Relaxed structures from a DFT study of the reaction N-H* + InMe3 → N-InMe2* + CH4 (first ligand exchange) on Si(100)-(2×1), with one NH2 and one H on each dimer, and every NH2 on the same side of the row

They can include metastable forms and reference structures, such as a clean host or a free molecule. Learned potentials proposed many of the starting structures, and made any amorphous part.

A slab (C2H33InN4Si56), relaxed in r2SCAN+rVV10 with the first 32 atoms held:
96
Lattice="10.8715 0 0 0 10.8715 0 0 0 27.5" pbc="T T F"
H 0.806 0.806 6.006
H 6.239 0.804 6
H 1.912 1.912 6.006
H 7.35 1.914 6
H 3.524 3.524 6.006
H 8.957 3.522 6
H 4.63 4.63 6.006
H 10.068 4.632 6
H 0.804 6.239 6
H 6.242 6.242 6.006
H 7.348 7.348 6.006
H 1.914 7.35 6
H 3.522 8.957 6
H 8.959 8.959 6.006
H 4.632 10.068 6
H 10.066 10.066 6.006
Si 0 0 6.928
Si 5.436 0 6.928
Si 2.718 2.718 6.928
Si 8.154 2.718 6.928
Si 0 5.436 6.928
Si 5.436 5.436 6.928
Si 2.718 8.154 6.928
Si 8.154 8.154 6.928
Si 4.077 1.359 8.287
Si 9.513 1.359 8.287
Si 1.359 4.077 8.287
Si 6.795 4.077 8.287
Si 4.077 6.795 8.287
Si 9.513 6.795 8.287
Si 1.359 9.513 8.287
Si 6.795 9.513 8.287
Si 8.13 0.024 9.644
Si 5.457 2.697 9.644
Si 10.848 2.741 9.643
Si 8.172 5.418 9.645
Si 2.695 5.461 9.644
Si 0.023 8.13 9.641
Si 5.412 8.177 9.646
Si 2.746 10.846 9.642
Si 1.363 1.356 10.911
Si 4.08 4.084 10.921
Si 6.793 6.8 10.928
Si 9.511 9.508 10.914
Si 6.789 1.359 11.082
Si 9.508 4.079 11.078
Si 1.361 6.799 11.084
Si 4.079 9.512 11.088
Si 2.722 2.714 12.228
Si 5.438 5.436 12.249
Si 8.152 8.162 12.245
Si 0.013 10.857 12.221
Si 8.155 2.714 12.474
Si 10.868 5.438 12.475
Si 2.727 8.147 12.49
Si 5.447 10.861 12.491
Si 9.562 1.237 13.688
Si 4.006 1.432 13.719
Si 1.426 3.997 13.712
Si 6.728 4.146 13.733
Si 4.142 6.706 13.749
Si 9.441 6.873 13.723
Si 1.282 9.574 13.731
Si 6.876 9.437 13.752
Si 2.209 0.508 14.931
Si 0.472 2.186 14.89
Si 4.931 3.22 14.944
Si 7.648 5.95 14.941
Si 3.199 4.903 14.979
Si 5.921 7.649 14.982
Si 10.353 8.666 14.95
Si 8.635 10.383 15.039
H 2.592 0.169 16.337
H 5.303 2.836 16.344
H 8.038 5.563 16.337
H 10.759 8.228 16.324
H 10.1 3.334 16.537
N 10.79 2.585 16.564
N 2.673 5.171 16.624
N 5.446 7.982 16.624
N 8.271 10.845 16.64
H 7.352 0.398 16.729
H 1.889 5.804 16.735
H 4.544 8.422 16.757
H 0.69 2.945 17.125
H 6.134 8.455 17.198
H 3.398 5.446 17.276
H 0.772 9.982 17.677
In 9.636 0.957 17.96
H 7.867 3.005 18.311
C 0.448 10.596 18.515
H 1.286 0.341 18.843
C 8.471 2.441 19.024
H 0.162 9.936 19.335
H 9.106 3.139 19.571
H 7.796 1.966 19.737
